Relaxed structures from a DFT study of these cases:
- an O vacancy with added NH near the interface of amorphous HfO2 on amorphous In2O3
- an O vacancy near the interface of amorphous HfO2 on amorphous In2O3

They can include metastable forms and reference structures, such as a clean host or a free molecule. Learned potentials proposed many of the starting structures, and made any amorphous part.

A periodic cell (HHf40In52NO157), relaxed in r2SCAN:
251
Lattice="11 0 0 0 11 0 0 0 26.2338" pbc="T T T"
O 10.887 9.489 0.011
Hf 7.719 8.137 0.209
Hf 5.604 5.473 0.336
O 9.528 7.141 0.258
O 5.84 9.463 0.26
O 0.004 4.577 0.41
O 3.914 6.444 0.517
In 9.842 0.233 0.633
O 1.069 0.83 0.574
In 1.823 5.699 0.556
O 7.736 0.874 0.748
O 2.727 3.682 0.99
O 2.799 9.675 1.11
In 5.732 0.339 1.395
In 0.77 2.914 1.425
In 4.318 8.284 1.413
O 3.784 1.272 1.594
O 6.521 7.168 1.641
O 8.671 9.332 1.666
O 9.911 1.985 1.894
In 10.729 8.313 1.898
In 7.932 2.86 2.052
O 5.584 4.596 2.114
O 1.521 7.236 2.072
In 2.128 0.143 2.453
O 6.103 2.01 2.647
In 4.191 3.06 2.707
O 1.018 4.742 2.906
O 8.261 4.717 3.032
O 0.205 10.171 3.066
O 5.631 10.152 3.224
O 1.378 1.944 3.294
In 7.495 9.163 3.335
O 4.261 7.486 3.39
In 6.504 5.924 3.46
In 10.158 5.324 3.627
O 10.036 7.446 3.745
In 2.362 6.421 3.786
In 10.291 1.412 3.918
O 8.251 1.978 4.094
O 3.502 4.496 4.183
O 7.163 7.562 4.508
O 2.681 10.539 4.5
In 6.341 0.928 4.573
O 4.347 1.978 4.654
In 1.574 3.591 4.675
O 10.429 3.401 4.764
In 4.237 9.024 4.853
O 7.901 10.413 4.941
In 0.793 9.565 5.037
O 2.243 8.023 5.277
O 6.419 4.984 5.417
In 8.302 3.558 5.519
O 1.266 5.572 5.571
O 10.716 0.446 5.694
O 9.232 5.471 5.681
In 8.958 7.501 5.66
In 4.802 3.689 5.823
In 3.202 0.843 6.138
O 6.691 2.36 6.227
O 5.098 10.658 6.164
O 1.834 2.53 6.446
O 10.369 8.87 6.473
O 4.619 7.883 6.64
In 8.995 10.527 6.668
In 10.756 4.921 7.034
In 2.623 6.705 6.993
O 4.178 5.167 7.24
In 6.02 6.307 7.155
O 7.582 7.862 7.198
O 9.631 3.076 7.42
In 0.329 1.558 7.536
O 4.212 2.306 7.471
O 1.884 10.863 7.608
In 6.003 1.331 7.881
In 5.726 9.294 7.885
O 1.574 4.999 8.137
O 7.405 10.732 8.08
O 10.091 6.455 8.31
O 10.126 0.074 8.401
In 2.966 3.58 8.546
O 7.282 5.115 8.59
O 1.706 7.674 8.579
In 0.372 9.24 8.589
O 4.707 10.912 9.013
In 8.27 7.136 9.096
O 5.935 7.604 9.12
In 8.692 3.457 9.332
O 1.509 2.13 9.364
In 2.661 0.304 9.603
O 6.624 2.346 9.608
In 0.714 6.045 9.722
O 9.561 8.831 9.702
O 10.454 4.329 9.948
In 8.623 10.771 10
O 4.041 4.157 10.19
In 6.032 4.454 10.176
O 1.346 9.95 10.455
O 9.329 1.772 10.624
O 6.686 9.968 10.847
In 5.586 0.773 10.868
In 0.354 2.862 11.081
O 7.912 7.269 11.19
In 5.681 7.967 11.18
O 3.607 1.083 11.339
O 7.837 4.236 11.281
O 3.568 7.409 11.27
O 1.658 4.723 11.515
O 0.457 7.144 11.452
O 5.731 5.856 11.746
In 9.68 8.239 11.826
In 1.998 8.583 11.894
In 3.647 5.39 11.965
O 9.044 10.259 12.069
In 8.283 2.563 12.416
O 6.733 1.168 12.505
O 0.964 1.581 12.739
O 10.226 3.655 12.85
In 7.669 5.816 12.753
In 0.208 5.489 12.938
In 3.048 2.182 13.034
O 4.429 3.676 13.132
O 5.826 8.662 13.199
In 7.2 10.235 13.229
O 0.216 9.029 13.328
In 10.507 10.982 13.32
O 9.489 6.764 13.405
O 3.109 9.06 13.591
O 9.273 1.558 14.009
O 7.204 3.521 14.138
O 1.575 3.945 14.224
O 3.985 6.078 14.162
O 3.626 0.992 14.619
Hf 0.127 2.64 14.606
O 6.712 6.037 14.592
O 0.783 6.462 14.7
Hf 4.527 8.099 14.742
O 8.752 9.294 14.694
Hf 5.381 4.342 14.802
In 2.24 10.383 14.919
O 6.893 0.374 15.136
O 0.498 0.517 15.138
Hf 10.475 8.044 15.146
Hf 2.408 5.52 15.497
Hf 7.933 2.234 15.588
O 9.691 3.662 15.62
O 1.228 8.775 15.82
O 3.583 3.884 15.936
O 6.191 8.445 15.858
O 3.908 9.757 16.102
Hf 4.923 0.631 16.188
O 5.9 2.638 16.239
O 9.25 6.563 16.262
O 3.341 7.18 16.332
Hf 7.166 6.857 16.441
Hf 8.084 10.11 16.475
O 9.125 0.878 16.585
O 0.884 2.417 16.597
O 5.691 5.392 16.725
O 10.075 9.495 16.919
Hf 9.415 4.757 17.26
O 1.649 5.05 17.313
Hf 0.076 0.715 17.397
O 8.046 3.265 17.441
Hf 2.287 8.426 17.53
O 6.258 10.749 17.469
O 3.666 1.211 17.62
Hf 2.542 3.145 17.629
O 7.875 8.401 17.758
O 1.541 10.394 17.902
Hf 6.249 4.003 17.993
O 0.547 7.493 18.132
O 7.663 5.636 18.237
O 4.382 3.506 18.547
H 3.66 6.017 18.489
O 10.582 4.442 18.795
Hf 9.874 8.65 18.793
O 8.466 10.424 18.825
O 10.101 1.542 19.05
O 1.507 1.705 18.952
Hf 6.569 9.723 19.123
N 3.107 6.505 19.189
O 3.232 9.159 19.248
Hf 2.94 0.209 19.365
Hf 1.127 5.845 19.361
O 5.86 7.876 19.371
O 2.13 3.951 19.624
O 9.082 7.186 19.909
O 5.006 10.815 19.896
Hf 0.245 2.931 20.132
O 6.15 4.464 20.074
Hf 7.165 6.406 20.201
O 10.484 9.888 20.254
Hf 8.953 0.606 20.442
Hf 4.098 3.658 20.527
Hf 4.049 7.713 20.485
O 7.221 1.807 20.606
O 0.549 7.408 20.674
O 3.653 1.723 20.81
O 7.193 10.246 21.073
O 0.273 4.909 21.196
O 1.92 10.77 21.215
O 9.593 2.491 21.348
O 8.432 5.143 21.296
O 5.485 6.651 21.476
Hf 5.648 0.787 21.559
Hf 0.854 9.11 21.722
Hf 7.461 3.495 21.836
Hf 9.909 6.532 21.847
O 1.098 2.476 21.995
O 3.208 4.748 21.954
O 7.807 7.6 21.989
O 2.794 8.05 22.02
O 5.385 2.857 22.154
O 9.341 0.122 22.39
O 10.024 8.523 22.641
O 4.267 10.921 22.728
Hf 2.478 1.062 22.82
Hf 8.061 9.556 22.886
Hf 1.325 4.444 23.017
O 6.465 4.789 23.197
O 0.657 6.456 23.221
Hf 10.242 1.79 23.294
Hf 6.488 6.807 23.363
O 6.796 0.326 23.526
O 8.218 2.777 23.519
Hf 4.445 4.408 23.611
O 6.173 8.837 23.639
O 0.823 0.605 23.835
O 3.005 2.83 23.803
O 1.172 9.042 23.81
O 9.219 6.28 23.895
O 4.564 6.449 23.937
O 10.764 3.662 24.01
Hf 2.635 7.315 23.99
O 2.515 5.231 24.5
Hf 5.04 10.304 24.538
Hf 10.487 7.869 24.683
O 8.597 9.015 24.803
O 3.152 0.433 24.867
O 3.537 8.914 24.905
O 9.372 1.13 25.032
Hf 7.445 1.774 25.111
In 9.412 4.759 25.34
O 6.893 6.56 25.406
O 4.993 3.886 25.5
O 5.497 1.129 25.59
O 1.298 7.38 25.603
Hf 1.794 10.088 25.557
In 3.556 2.246 25.875
O 7.839 3.609 26.195

A periodic cell (HHf40In52NO157, charge +1, net moment 1 μB), relaxed in r2SCAN:
251
Lattice="11 0 0 0 11 0 0 0 26.2338" pbc="T T T"
O 10.876 9.495 0.006
Hf 7.707 8.144 0.222
Hf 5.56 5.498 0.327
O 9.518 7.152 0.267
O 5.831 9.474 0.251
O 10.981 4.58 0.407
O 3.87 6.468 0.509
In 9.827 0.236 0.641
O 1.056 0.84 0.564
In 1.789 5.708 0.606
O 7.726 0.873 0.746
O 2.711 3.692 0.98
O 2.785 9.698 1.107
In 5.72 0.352 1.388
In 0.757 2.912 1.403
In 4.299 8.303 1.413
O 3.775 1.289 1.585
O 6.48 7.191 1.634
O 8.659 9.342 1.67
O 9.897 1.994 1.892
In 10.719 8.337 1.903
In 7.922 2.877 2.045
O 5.566 4.617 2.099
O 1.515 7.275 2.084
In 2.119 0.163 2.451
O 6.095 2.026 2.638
In 4.183 3.077 2.697
O 1.011 4.773 2.886
O 8.245 4.741 3.01
O 0.189 10.201 3.058
O 5.611 10.175 3.221
O 1.365 1.967 3.281
In 7.475 9.194 3.337
In 6.485 5.946 3.448
O 4.248 7.506 3.39
In 10.142 5.343 3.6
O 10.041 7.466 3.747
In 2.355 6.451 3.791
In 10.282 1.442 3.918
O 8.243 2.013 4.094
O 3.497 4.517 4.171
O 7.159 7.58 4.493
O 2.665 10.567 4.498
In 6.33 0.958 4.567
O 4.338 2 4.648
In 1.575 3.612 4.653
O 10.43 3.434 4.77
In 4.22 9.052 4.844
O 7.885 10.446 4.936
In 0.776 9.587 5.026
O 2.229 8.055 5.28
O 6.403 5.008 5.408
In 8.282 3.59 5.514
O 1.281 5.594 5.561
In 8.952 7.525 5.646
O 10.707 0.474 5.691
O 9.215 5.495 5.655
In 4.787 3.712 5.817
In 3.191 0.869 6.134
O 6.681 2.388 6.225
O 5.085 10.683 6.161
O 1.827 2.558 6.435
O 10.358 8.897 6.47
O 4.606 7.904 6.625
In 8.985 10.554 6.66
In 10.758 4.938 6.977
In 2.618 6.735 6.989
In 6.009 6.333 7.138
O 4.166 5.19 7.241
O 7.57 7.89 7.177
O 9.639 3.115 7.439
In 0.321 1.592 7.528
O 4.202 2.328 7.471
O 1.876 10.894 7.616
In 5.997 1.363 7.883
In 5.716 9.325 7.856
O 1.547 5.013 8.134
O 7.398 10.758 8.077
O 10.062 6.444 8.277
O 10.118 0.106 8.393
In 2.958 3.612 8.536
O 7.27 5.14 8.591
O 1.686 7.701 8.571
In 0.376 9.289 8.573
O 4.707 10.936 9.02
In 8.261 7.163 9.068
O 5.926 7.639 9.092
In 8.702 3.513 9.341
O 1.497 2.163 9.364
In 2.661 0.34 9.604
O 6.621 2.372 9.612
In 0.676 6.083 9.684
O 9.559 8.85 9.68
In 8.627 10.803 9.982
O 10.421 4.404 10.062
O 4.027 4.179 10.19
In 6.02 4.468 10.169
O 1.335 9.989 10.456
O 9.333 1.806 10.62
In 5.588 0.804 10.865
O 6.695 9.999 10.865
In 0.359 2.872 11.082
In 5.68 7.998 11.137
O 7.894 7.295 11.163
O 3.609 1.117 11.34
O 7.812 4.256 11.3
O 3.573 7.444 11.26
O 0.448 7.172 11.43
O 1.657 4.729 11.548
O 5.708 5.889 11.733
In 9.666 8.257 11.797
In 3.631 5.42 11.947
In 1.995 8.607 11.87
O 9.069 10.277 12.049
In 8.294 2.583 12.418
O 6.733 1.2 12.508
O 0.962 1.576 12.742
In 7.631 5.853 12.734
O 10.232 3.643 12.882
In 0.14 5.504 12.863
In 3.051 2.186 13.047
O 4.415 3.712 13.152
O 5.859 8.679 13.175
In 7.23 10.271 13.206
In 10.537 10.98 13.295
O 9.455 6.79 13.38
O 0.232 9.023 13.353
O 3.123 9.089 13.559
O 9.274 1.537 14.007
O 7.21 3.524 14.158
O 1.601 3.88 14.232
O 3.899 6.143 14.178
O 3.612 0.983 14.627
Hf 0.117 2.607 14.611
O 6.655 6.043 14.578
Hf 4.585 8.133 14.643
O 0.728 6.404 14.659
O 8.749 9.284 14.678
Hf 5.386 4.321 14.807
In 2.24 10.34 14.947
O 6.898 0.37 15.132
O 0.503 0.474 15.15
Hf 10.476 8.031 15.131
Hf 2.337 5.428 15.412
Hf 7.931 2.22 15.588
O 9.692 3.632 15.629
O 6.207 8.443 15.839
O 1.331 8.622 15.832
O 3.588 3.887 15.942
O 3.945 9.721 16.06
Hf 4.913 0.618 16.185
O 5.89 2.645 16.229
O 9.243 6.545 16.233
Hf 7.179 6.858 16.426
O 3.499 7.095 16.475
Hf 8.087 10.099 16.459
O 9.139 0.863 16.584
O 0.892 2.401 16.6
O 5.65 5.432 16.746
O 10.093 9.449 16.879
H 4.151 6.569 16.978
Hf 9.406 4.741 17.252
O 1.635 5.067 17.272
Hf 0.081 0.708 17.398
O 8.028 3.257 17.44
O 6.261 10.743 17.459
O 3.648 1.183 17.611
Hf 2.544 3.159 17.636
Hf 2.247 8.392 17.624
O 7.868 8.391 17.749
O 1.532 10.354 17.919
Hf 6.237 4.006 17.992
O 7.659 5.633 18.217
O 0.504 7.489 18.162
O 4.389 3.461 18.552
O 10.567 4.411 18.784
Hf 9.838 8.655 18.79
O 8.469 10.413 18.806
O 10.116 1.523 19.049
O 1.528 1.718 18.963
Hf 6.561 9.716 19.116
N 2.969 6.655 19.189
O 3.205 9.138 19.319
Hf 2.94 0.207 19.387
Hf 1.056 5.843 19.387
O 5.852 7.87 19.378
O 2.149 4.005 19.602
O 9.089 7.167 19.896
O 4.999 10.803 19.89
Hf 0.244 2.92 20.141
O 6.149 4.457 20.06
Hf 7.169 6.397 20.196
O 10.468 9.873 20.258
Hf 8.953 0.594 20.439
Hf 4.115 3.63 20.536
Hf 4.059 7.685 20.546
O 7.221 1.795 20.599
O 0.538 7.398 20.709
O 3.643 1.707 20.817
O 7.197 10.235 21.056
O 0.255 4.897 21.192
O 1.901 10.77 21.218
O 9.595 2.477 21.34
O 8.426 5.133 21.291
O 5.487 6.616 21.48
Hf 5.658 0.768 21.567
Hf 0.845 9.107 21.742
Hf 7.463 3.481 21.834
O 3.22 4.75 21.93
Hf 9.892 6.531 21.868
O 1.104 2.477 21.988
O 7.801 7.592 21.974
O 5.391 2.841 22.143
O 2.794 8.05 22.057
O 9.335 0.115 22.386
O 10.011 8.521 22.653
O 4.258 10.907 22.719
Hf 2.481 1.06 22.821
Hf 8.052 9.551 22.886
Hf 1.322 4.442 23.019
O 6.465 4.776 23.192
O 0.621 6.436 23.24
Hf 10.238 1.778 23.298
Hf 6.521 6.789 23.387
O 6.786 0.315 23.503
O 8.22 2.764 23.511
Hf 4.441 4.415 23.609
O 6.159 8.823 23.618
O 0.822 0.597 23.832
O 3.002 2.835 23.791
O 1.16 9.03 23.826
O 9.167 6.28 23.895
O 10.761 3.655 24.004
O 4.584 6.448 23.958
Hf 2.634 7.312 24.026
O 2.524 5.23 24.477
Hf 5.035 10.294 24.536
Hf 10.474 7.868 24.7
O 8.572 9.007 24.802
O 3.15 0.441 24.858
O 3.526 8.919 24.921
O 9.366 1.115 25.027
Hf 7.441 1.773 25.113
In 9.399 4.75 25.328
O 6.894 6.553 25.421
O 4.986 3.892 25.497
O 5.494 1.129 25.574
O 1.277 7.356 25.613
Hf 1.78 10.111 25.556
In 3.554 2.256 25.867
O 7.843 3.589 26.18

A periodic cell (HHf40In52NO157, charge +1, net moment 1 μB), relaxed in r2SCAN:
251
Lattice="11 0 0 0 11 0 0 0 26.2338" pbc="T T T"
O 10.887 9.504 0.006
Hf 7.713 8.167 0.223
O 5.853 9.501 0.24
Hf 5.506 5.533 0.286
O 9.527 7.169 0.272
O 10.966 4.59 0.413
O 3.833 6.515 0.523
In 9.84 0.242 0.643
O 1.068 0.852 0.56
In 1.77 5.719 0.633
O 7.735 0.875 0.756
O 2.708 3.702 0.986
O 2.797 9.705 1.116
In 5.723 0.371 1.383
In 0.755 2.918 1.396
In 4.329 8.332 1.44
O 3.778 1.301 1.587
O 6.448 7.258 1.65
O 8.663 9.35 1.679
O 9.902 2.002 1.89
In 10.71 8.351 1.904
In 7.926 2.881 2.029
O 5.546 4.654 2.064
O 1.495 7.29 2.106
In 2.122 0.173 2.451
O 6.093 2.051 2.635
In 4.185 3.099 2.685
O 1.002 4.784 2.885
O 8.226 4.737 3.032
O 0.183 10.22 3.058
O 5.598 10.183 3.211
O 1.362 1.976 3.281
In 7.457 9.192 3.331
In 6.457 5.962 3.434
O 4.242 7.511 3.414
In 10.131 5.356 3.592
In 2.349 6.465 3.801
O 10.029 7.477 3.751
In 10.283 1.449 3.916
O 8.242 2.009 4.086
O 3.495 4.526 4.167
O 7.147 7.581 4.495
O 2.656 10.575 4.502
In 6.323 0.967 4.561
O 4.334 2.006 4.644
In 1.573 3.619 4.646
O 10.425 3.446 4.774
In 4.207 9.061 4.859
O 7.863 10.443 4.94
In 0.764 9.595 5.022
O 2.216 8.068 5.295
O 6.386 5.018 5.401
In 8.261 3.609 5.478
O 9.204 5.503 5.65
O 1.283 5.599 5.562
In 8.94 7.534 5.645
O 10.698 0.483 5.694
In 4.777 3.717 5.814
In 3.184 0.88 6.133
O 6.679 2.395 6.221
O 5.074 10.688 6.168
O 1.823 2.569 6.434
O 10.345 8.908 6.471
O 4.594 7.91 6.641
In 8.972 10.567 6.657
In 10.751 4.932 6.957
In 2.609 6.741 6.995
In 6.001 6.337 7.136
O 4.156 5.196 7.241
O 7.557 7.895 7.177
In 0.313 1.603 7.528
O 4.197 2.335 7.473
O 9.642 3.12 7.451
O 1.869 10.908 7.621
In 5.995 1.375 7.885
In 5.707 9.334 7.862
O 1.532 5.018 8.136
O 7.39 10.764 8.086
O 10.038 6.43 8.266
O 10.106 0.117 8.394
In 2.953 3.624 8.534
O 7.265 5.146 8.599
O 1.667 7.709 8.572
In 0.374 9.311 8.561
O 4.701 10.949 9.029
In 8.25 7.171 9.067
O 5.927 7.647 9.1
In 8.708 3.526 9.349
O 1.49 2.176 9.365
In 2.657 0.36 9.609
O 6.62 2.375 9.619
In 0.642 6.096 9.665
O 9.562 8.851 9.678
In 8.62 10.807 9.984
O 10.415 4.419 10.1
O 4.027 4.191 10.185
In 6.021 4.47 10.175
O 1.333 9.999 10.448
O 9.333 1.812 10.631
In 5.577 0.814 10.874
O 6.676 9.998 10.881
In 0.36 2.872 11.092
In 5.677 8.001 11.143
O 7.903 7.299 11.171
O 3.599 1.145 11.35
O 7.808 4.256 11.316
O 3.572 7.434 11.26
O 0.46 7.145 11.434
O 1.677 4.684 11.596
O 5.711 5.897 11.739
In 9.68 8.258 11.788
In 1.992 8.603 11.843
In 3.636 5.418 11.947
O 9.053 10.278 12.048
In 8.289 2.58 12.429
O 6.727 1.198 12.515
O 0.963 1.57 12.747
In 7.638 5.862 12.735
O 10.231 3.643 12.904
In 0.169 5.494 12.887
In 3.043 2.231 13.056
O 4.434 3.734 13.154
O 5.86 8.656 13.193
In 7.219 10.265 13.206
O 0.216 9.024 13.305
In 10.527 10.984 13.287
O 9.477 6.787 13.387
O 3.145 9.106 13.516
O 9.268 1.529 14.015
O 7.21 3.486 14.183
O 3.888 6.152 14.233
O 1.617 3.858 14.258
O 3.657 0.99 14.611
Hf 0.108 2.609 14.617
O 6.675 6.012 14.582
Hf 4.571 8.118 14.641
O 0.733 6.357 14.72
O 8.728 9.249 14.678
Hf 5.403 4.292 14.827
In 2.245 10.396 14.834
O 6.903 0.337 15.143
O 0.505 0.492 15.146
Hf 10.449 8.001 15.106
Hf 2.364 5.395 15.473
Hf 7.938 2.195 15.611
O 9.687 3.615 15.657
O 1.306 8.672 15.706
O 3.598 3.834 15.937
O 6.157 8.405 15.861
O 3.86 9.697 16.075
Hf 4.928 0.61 16.196
O 5.898 2.601 16.248
O 9.252 6.522 16.249
Hf 7.179 6.837 16.436
Hf 8.101 10.064 16.471
O 9.148 0.823 16.591
O 0.887 2.421 16.614
O 3.496 7.055 16.588
O 5.659 5.403 16.75
O 10.098 9.355 16.867
H 4.193 6.534 17.032
Hf 9.406 4.729 17.289
Hf 0.082 0.746 17.418
O 1.767 5.054 17.378
Hf 2.263 8.562 17.447
O 8.035 3.228 17.467
O 6.267 10.713 17.468
O 3.65 1.143 17.617
Hf 2.571 3.078 17.669
O 7.858 8.365 17.746
O 1.533 10.388 17.888
Hf 6.252 3.992 18.017
O 7.67 5.621 18.221
O 0.705 7.481 18.184
O 4.414 3.412 18.535
O 10.617 4.441 18.788
Hf 9.923 8.618 18.8
O 8.508 10.361 18.811
O 10.072 1.549 19.037
O 1.488 1.625 18.957
Hf 6.585 9.675 19.119
O 3.198 8.984 19.252
Hf 2.94 0.151 19.416
Hf 1.211 5.797 19.406
O 5.859 7.836 19.394
O 2.095 3.828 19.632
N 3.321 6.024 19.738
O 9.112 7.16 19.883
O 4.975 10.737 19.882
Hf 0.233 2.904 20.143
O 6.159 4.486 20.058
Hf 7.185 6.402 20.216
O 10.536 9.863 20.235
Hf 8.929 0.595 20.433
Hf 4.089 3.78 20.486
O 7.21 1.802 20.579
Hf 4.101 7.666 20.611
O 0.571 7.373 20.707
O 3.668 1.724 20.765
O 7.192 10.248 21.042
O 0.293 4.888 21.191
O 1.955 10.725 21.222
O 9.577 2.475 21.343
O 8.439 5.128 21.302
Hf 5.599 0.814 21.503
O 5.558 6.636 21.567
Hf 0.873 9.071 21.75
Hf 7.464 3.479 21.84
Hf 9.918 6.524 21.857
O 1.081 2.447 22.004
O 3.178 4.763 21.99
O 7.845 7.605 21.968
O 5.368 2.893 22.108
O 2.821 8.016 22.108
O 9.347 0.105 22.359
O 10.041 8.519 22.648
O 4.277 10.928 22.714
Hf 2.487 1.065 22.821
Hf 8.05 9.561 22.881
Hf 1.319 4.437 23.05
O 6.501 4.753 23.232
Hf 10.243 1.765 23.291
O 0.595 6.415 23.271
Hf 6.61 6.768 23.418
O 6.801 0.303 23.512
O 8.222 2.737 23.503
Hf 4.464 4.403 23.61
O 6.181 8.801 23.635
O 0.834 0.573 23.826
O 2.999 2.832 23.799
O 1.183 9.01 23.838
O 9.124 6.286 23.885
O 10.747 3.637 24.018
O 4.649 6.41 24.053
Hf 2.671 7.298 24.078
O 2.525 5.226 24.507
Hf 5.061 10.3 24.526
Hf 10.484 7.87 24.7
O 8.585 9.006 24.794
O 3.162 0.438 24.853
O 3.551 8.922 24.932
O 9.374 1.083 25.017
Hf 7.453 1.753 25.107
In 9.389 4.754 25.322
O 4.975 3.885 25.507
O 6.932 6.54 25.47
O 5.499 1.137 25.571
O 1.282 7.36 25.628
Hf 1.796 10.107 25.554
In 3.547 2.254 25.87
O 7.865 3.564 26.17

A periodic cell (HHf40In52NO157, charge +1, net moment 1 μB), relaxed in r2SCAN:
251
Lattice="11 0 0 0 11 0 0 0 26.2338" pbc="T T T"
O 10.884 9.498 0.005
O 9.524 7.146 0.248
Hf 7.714 8.155 0.215
O 5.845 9.477 0.244
Hf 5.589 5.493 0.336
O 0.006 4.587 0.403
O 3.901 6.47 0.505
In 9.843 0.245 0.632
O 1.07 0.836 0.568
In 1.814 5.717 0.579
O 7.738 0.882 0.744
O 2.726 3.698 0.979
O 2.804 9.687 1.109
In 5.732 0.352 1.388
In 0.772 2.924 1.418
In 4.327 8.3 1.426
O 3.783 1.286 1.584
O 6.505 7.19 1.641
O 8.671 9.337 1.668
O 9.913 1.997 1.889
In 10.724 8.329 1.904
In 7.935 2.87 2.051
O 5.574 4.613 2.108
O 1.517 7.258 2.081
In 2.132 0.154 2.455
O 6.103 2.023 2.64
In 4.189 3.069 2.702
O 1.017 4.757 2.898
O 8.255 4.728 3.029
O 0.201 10.188 3.062
O 5.626 10.155 3.206
O 1.38 1.956 3.287
In 7.489 9.167 3.336
O 4.257 7.489 3.396
In 6.495 5.932 3.461
In 10.154 5.334 3.622
O 10.031 7.457 3.748
In 2.359 6.431 3.791
In 10.294 1.42 3.912
O 8.252 1.983 4.087
O 3.501 4.499 4.18
O 7.156 7.568 4.509
O 2.677 10.542 4.496
In 6.338 0.933 4.563
O 4.345 1.977 4.646
In 1.575 3.598 4.669
O 10.431 3.411 4.763
In 4.231 9.026 4.859
O 7.891 10.419 4.938
In 0.786 9.569 5.033
O 2.237 8.031 5.284
O 6.413 4.983 5.415
In 8.295 3.563 5.509
O 1.268 5.577 5.569
O 10.713 0.453 5.689
O 9.224 5.475 5.674
In 8.95 7.504 5.663
In 4.798 3.685 5.818
In 3.2 0.845 6.129
O 6.691 2.359 6.222
O 5.095 10.654 6.159
O 1.834 2.537 6.445
O 10.361 8.876 6.473
O 4.611 7.875 6.643
In 8.99 10.537 6.659
In 10.754 4.919 7.014
In 2.617 6.71 6.995
O 4.166 5.159 7.236
In 6.01 6.296 7.153
O 7.568 7.857 7.2
O 9.633 3.075 7.419
In 0.326 1.559 7.528
O 4.21 2.297 7.471
O 1.878 10.862 7.598
In 6.001 1.322 7.871
In 5.73 9.279 7.877
O 1.56 5.002 8.138
O 7.404 10.725 8.081
O 10.078 6.455 8.292
O 10.123 0.07 8.398
In 2.961 3.583 8.525
O 7.271 5.101 8.591
O 1.699 7.68 8.587
In 0.358 9.24 8.58
O 4.708 10.893 9.005
In 8.259 7.121 9.093
O 5.928 7.584 9.121
In 8.687 3.455 9.32
O 1.509 2.13 9.361
In 2.658 0.294 9.58
O 6.621 2.329 9.609
In 0.689 6.057 9.706
O 9.551 8.819 9.707
O 10.431 4.348 9.965
In 8.623 10.758 9.991
O 4.034 4.165 10.178
In 6.028 4.438 10.183
O 1.327 9.963 10.457
O 9.335 1.758 10.617
In 5.594 0.737 10.847
O 6.696 9.938 10.851
In 0.352 2.87 11.061
O 7.901 7.232 11.195
In 5.699 7.946 11.177
O 3.614 1.046 11.319
O 7.832 4.222 11.276
O 3.577 7.425 11.29
O 0.446 7.152 11.449
O 1.645 4.726 11.51
O 5.722 5.829 11.788
In 9.655 8.227 11.824
In 3.623 5.396 11.928
In 1.989 8.592 11.88
O 9.038 10.25 12.082
In 8.276 2.533 12.385
O 6.716 1.144 12.501
O 0.969 1.593 12.727
O 10.222 3.647 12.844
In 7.661 5.776 12.779
In 0.175 5.49 12.906
In 3.053 2.124 12.998
O 4.4 3.652 13.104
O 5.843 8.639 13.206
In 7.205 10.232 13.246
In 10.534 0.006 13.266
O 0.206 9.041 13.342
O 9.462 6.763 13.412
O 3.097 9.094 13.584
O 9.272 1.556 13.997
O 7.181 3.51 14.071
O 3.976 6.083 14.15
O 1.557 3.958 14.232
O 3.626 0.989 14.621
Hf 0.117 2.642 14.6
O 0.781 6.491 14.64
Hf 5.331 4.314 14.728
O 6.736 5.952 14.69
Hf 4.514 8.115 14.696
O 8.72 9.269 14.753
In 2.223 10.381 14.949
O 6.899 0.423 15.149
O 0.493 0.516 15.124
Hf 10.493 8.066 15.141
Hf 2.357 5.517 15.454
Hf 7.924 2.283 15.561
O 9.674 3.684 15.598
O 1.276 8.72 15.84
O 3.594 3.933 15.927
O 6.137 8.456 15.853
O 3.894 9.755 16.121
Hf 4.909 0.628 16.192
O 5.886 2.744 16.206
O 9.306 6.609 16.269
Hf 7.225 6.962 16.425
O 3.441 7.111 16.375
Hf 8.119 10.2 16.498
O 9.142 0.959 16.584
O 0.891 2.426 16.585
O 5.498 5.645 16.867
H 4.613 6.152 16.868
O 10.125 9.598 16.941
Hf 9.411 4.778 17.236
O 1.609 5.076 17.274
Hf 0.091 0.719 17.402
O 8.008 3.312 17.43
O 6.262 10.776 17.464
O 3.672 1.241 17.609
Hf 2.531 3.182 17.625
Hf 2.345 8.404 17.556
O 7.91 8.459 17.727
O 1.58 10.399 17.91
Hf 6.221 4.062 17.988
O 7.627 5.682 18.145
O 0.551 7.537 18.137
O 4.384 3.524 18.538
O 10.551 4.445 18.781
Hf 9.897 8.69 18.796
O 8.461 10.468 18.82
O 1.535 1.75 18.953
O 10.129 1.549 19.054
Hf 6.569 9.755 19.128
N 2.988 6.665 19.183
O 3.253 9.156 19.284
Hf 2.943 0.224 19.372
Hf 1.064 5.883 19.359
O 5.883 7.902 19.374
O 2.146 4.031 19.592
O 9.083 7.197 19.866
O 5.009 10.846 19.887
O 6.177 4.467 20.028
Hf 0.248 2.956 20.134
Hf 7.178 6.428 20.186
O 10.48 9.918 20.262
Hf 8.96 0.632 20.445
Hf 4.11 3.657 20.528
Hf 4.07 7.708 20.526
O 7.229 1.825 20.605
O 0.52 7.444 20.68
O 3.645 1.742 20.809
O 7.195 10.265 21.067
O 0.263 4.936 21.18
O 1.92 10.789 21.204
O 9.599 2.516 21.342
O 8.434 5.161 21.275
O 5.499 6.623 21.456
Hf 5.661 0.802 21.568
Hf 0.856 9.135 21.739
Hf 7.479 3.508 21.835
O 3.221 4.768 21.927
Hf 9.897 6.56 21.855
O 1.11 2.507 21.981
O 7.807 7.614 21.963
O 2.796 8.074 22.033
O 5.397 2.879 22.132
O 9.338 0.147 22.391
O 10.017 8.55 22.647
O 4.266 10.937 22.719
Hf 2.484 1.085 22.817
Hf 8.059 9.579 22.885
Hf 1.324 4.471 23.008
O 6.476 4.8 23.189
O 0.636 6.472 23.221
Hf 10.244 1.81 23.299
Hf 6.521 6.812 23.375
O 6.794 0.34 23.511
O 8.221 2.785 23.514
Hf 4.449 4.433 23.603
O 6.167 8.846 23.609
O 0.824 0.624 23.818
O 3.015 2.85 23.789
O 1.171 9.056 23.818
O 9.184 6.301 23.883
O 4.582 6.471 23.922
O 10.764 3.69 23.997
Hf 2.641 7.335 24.005
O 2.528 5.252 24.472
Hf 5.042 10.314 24.532
Hf 10.484 7.889 24.69
O 8.582 9.027 24.801
O 3.152 0.452 24.859
O 3.539 8.933 24.907
O 9.377 1.147 25.031
Hf 7.448 1.795 25.118
In 9.411 4.789 25.345
O 6.892 6.572 25.411
O 4.996 3.907 25.489
O 5.501 1.143 25.58
O 1.294 7.38 25.602
Hf 1.798 10.11 25.566
In 3.564 2.264 25.867
O 7.847 3.618 26.189
